Relaxed structures from a DFT study of anatase TiO2 with 2 Y for Ti and 1 O vacancy in 12 formula units; lowest arrangement found, stress-free

They can include metastable forms, forms that only their symmetry keeps from distorting, and reference structures, such as a clean host or a free molecule. Many lattices were held, and may come from another functional. Learned potentials proposed many of the starting structures, and made any amorphous part.

A crystal, started in the anatase structure (Ti10Y2O23), loosely relaxed in PBEsol with the lattice free:
{"group": "P-1", "cell": {"a": 7.535, "b": 7.786, "c": 8.292, "alpha": 82.95, "beta": 65.43, "gamma": 69.7}, "sites": [["O", "1h", 0.5, 0.5, 0.5], ["O", "2i", 0.0676, 0.185, 0.9145], ["O", "2i", 0.084, 0.8896, 0.2621], ["O", "2i", 0.1065, 0.5096, 0.5768], ["O", "2i", 0.1656, 0.2119, 0.1962], ["O", "2i", 0.2079, 0.8434, 0.5085], ["O", "2i", 0.2277, 0.4939, 0.866], ["O", "2i", 0.2676, 0.1511, 0.4585], ["O", "2i", 0.2858, 0.8111, 0.7665], ["O", "2i", 0.3599, 0.4556, 0.1793], ["O", "2i", 0.4216, 0.1159, 0.7144], ["O", "2i", 0.4554, 0.8403, 0.0732], ["Ti", "2i", 0.1815, 0.3691, 0.3553], ["Ti", "2i", 0.1982, 0.0461, 0.6936], ["Ti", "2i", 0.2478, 0.6369, 0.6428], ["Ti", "2i", 0.2726, 0.2549, 0.9288], ["Ti", "2i", 0.2824, 0.9667, 0.2933], ["Y", "2i", 0.2734, 0.699, 0.023]]}

A crystal, started in the anatase structure (23 O, 10 Ti and 2 Y atoms), loosely relaxed in PBEsol with the lattice free:
35
Lattice="7.1608 -0.0336 -0.7179 1.3116 5.1464 4.6845 1.3602 -5.6982 5.3207" pbc="T T T"
Ti 0.425 -0.113 0.415
O 2.376 0.164 1.135
O 6.676 -0.012 1.39
Ti 6.894 1.838 1.815
Ti 3.205 1.726 1.898
Ti 6.919 -1.901 2.208
Y 2.991 -1.668 2.254
O 5.06 2.056 2.408
O 5.145 -1.817 2.693
O 1.617 2.16 2.894
O 3.563 0.626 3.498
O 1.347 -1.056 3.724
O 6.928 1.366 3.756
O 7.008 -2.601 4.014
Ti 5.156 1.428 4.236
O 3.306 -2.566 4.291
Ti 5.197 -2.328 4.615
O 5.051 3.383 4.673
Y 1.927 1.22 4.947
O 5.411 -0.46 5.049
O 5.39 -4.176 5.343
Ti 1.703 -2.158 5.295
O 2.092 3.304 5.805
O 1.77 -3.938 5.949
O 4.164 1.396 6.065
O 2.469 -0.617 6.243
O 7.88 -2.099 6.34
O 8.259 1.374 6.378
O 4.571 -2.2 6.519
Ti 4.504 -0.343 6.758
Ti 8.139 -0.383 7.014
O 6.313 -0.194 7.545
O 8.735 -0.78 8.63
O 4.212 -0.593 8.724
Ti 5.988 -0.627 9.393

A crystal, started in the anatase structure (23 O, 10 Ti and 2 Y atoms), loosely relaxed in PBEsol with the lattice free:
35
Lattice="7.3876 0.0032 -0.0984 1.789 5.4761 5.7431 1.7821 -5.0643 5.2765" pbc="T T T"
O 7.323 0.229 1.85
O 3.636 0.376 1.87
Ti 3.71 -1.595 2.33
Ti 7.502 -1.654 2.363
O 5.548 -1.589 2.735
O 1.92 -1.89 2.901
Ti 7.404 1.477 3.258
Ti 3.726 1.484 3.446
O 1.865 1.401 3.841
O 5.611 1.092 3.909
O 7.448 -0.989 4.239
O 3.763 -0.761 4.222
Ti 5.594 -1.07 4.649
O 7.426 -4.659 4.814
O 2.977 -3.701 5.17
Y 2.012 -1.671 5.175
O 7.421 2.185 5.19
Ti 1.854 -5.024 5.267
Ti 5.634 -4.582 5.265
O 5.536 -2.773 5.26
O 3.771 1.894 5.37
Ti 9.256 1.892 5.75
Ti 5.592 1.985 5.839
O 9.357 0.133 6.22
O 2.255 3.787 6.236
O 5.503 3.891 6.16
O 5.658 -0.029 6.288
O 9.034 -2.136 7.549
O 5.551 1.944 7.706
O 8.97 2.036 7.682
O 5.668 -1.909 8.148
Ti 5.459 -0.037 8.176
Y 9.064 -0.041 8.355
O 3.834 -0.021 9.042
O 6.953 0.271 9.241

A crystal, started in the anatase structure (23 O, 10 Ti and 2 Y atoms), relaxed in PBEsol with the lattice free:
35
Lattice="7.5714 -0.0168 -0.0224 1.8662 5.8366 5.0216 1.8915 -5.814 4.9853" pbc="T T T"
O 7.421 0.117 1.85
O 3.902 -0.032 2.34
Ti 7.55 1.927 2.357
Y 7.544 -1.955 2.478
Ti 3.714 1.895 2.603
Ti 3.804 -1.747 2.861
O 1.864 1.844 2.86
O 5.673 2.022 2.908
O 5.522 -2.441 3.17
O 2.032 -2.134 3.158
O 7.567 2.001 4.401
O 3.768 2.027 4.493
O 7.495 -1.865 4.764
O 3.861 -1.702 4.795
Ti 1.894 -5.667 4.874
Ti 5.717 1.983 4.869
Ti 9.408 2.081 4.927
Ti 5.703 -2.242 5.078
Ti 9.446 -1.831 5.089
Y 5.718 5.576 5.063
O 9.425 3.889 5.214
O 9.419 -0.02 5.301
O 9.522 -3.838 5.357
O 5.686 -3.956 5.59
O 5.711 0.44 5.769
O 5.7 3.483 5.966
O 9.393 1.837 6.805
O 9.508 -1.931 6.996
O 5.572 -2.001 7.075
Ti 9.405 0.021 7.339
Ti 5.609 -0.25 7.508
O 7.554 -0.074 7.775
O 3.806 0.175 7.776
O 9.573 0.046 9.303
O 5.572 -0.036 9.434

A crystal, started in the anatase structure (23 O, 10 Ti and 2 Y atoms), relaxed in r2SCAN+rVV10 with the lattice free:
35
Lattice="7.5842 -0.0169 -0.0262 1.8666 5.7887 5.0134 1.8924 -5.792 5.0069" pbc="T T T"
O 7.395 0.128 1.841
O 3.921 -0.047 2.338
Ti 7.566 1.925 2.361
Y 7.551 -1.929 2.491
Ti 3.72 1.879 2.596
Ti 3.812 -1.761 2.868
O 1.865 1.82 2.858
O 5.673 2.03 2.913
O 5.531 -2.428 3.2
O 2.033 -2.124 3.164
O 7.574 1.946 4.4
O 3.769 1.979 4.498
O 7.516 -1.871 4.787
O 3.854 -1.712 4.808
Ti 5.718 1.908 4.862
Ti 9.42 2.037 4.919
Ti 5.714 -2.196 5.109
Ti 9.467 -1.85 5.093
Y 5.732 5.52 5.052
O 9.427 3.857 5.197
O 9.437 -0.027 5.308
O 9.556 -3.823 5.373
O 5.691 -3.926 5.615
O 5.715 0.315 5.7
O 5.714 3.399 5.975
O 9.399 1.825 6.805
O 9.527 -1.923 7.017
O 5.563 -1.994 7.119
Ti 9.417 0.027 7.342
Ti 5.62 -0.241 7.514
O 7.554 -0.042 7.771
O 3.827 0.226 7.782
O 9.588 0.015 9.299
O 5.578 -0.094 9.454
Ti 3.764 0.13 9.896

A crystal, started in the anatase structure (23 O, 10 Ti and 2 Y atoms), relaxed in LDA with the lattice free:
35
Lattice="7.52 -0.0206 -0.0305 1.8447 5.7141 4.9698 1.8764 -5.7188 4.9625" pbc="T T T"
O 7.311 0.124 1.818
O 3.869 -0.049 2.304
Ti 7.498 1.903 2.341
Y 7.489 -1.903 2.467
Ti 3.684 1.857 2.561
Ti 3.779 -1.752 2.83
O 1.841 1.797 2.838
O 5.619 1.997 2.89
O 2.012 -2.124 3.133
O 5.495 -2.378 3.179
O 7.505 1.915 4.364
O 3.736 1.945 4.463
O 7.463 -1.825 4.735
O 3.813 -1.695 4.761
Ti 5.66 1.861 4.81
Ti 9.343 1.983 4.873
Ti 9.389 -1.846 5.033
Y 5.675 5.459 5.009
Ti 5.666 -2.114 5.069
O 9.363 3.813 5.155
O 9.474 -3.779 5.321
O 9.375 -0.016 5.254
O 5.657 -3.857 5.565
O 5.659 0.247 5.615
O 5.661 3.344 5.923
O 9.295 1.804 6.748
O 9.429 -1.903 6.952
O 5.511 -1.968 7.073
Ti 9.347 0.021 7.276
Ti 5.578 -0.229 7.451
O 7.477 -0.028 7.702
O 3.782 0.23 7.714
O 9.496 -0.02 9.21
O 5.528 -0.082 9.368
Ti 3.724 0.1 9.814
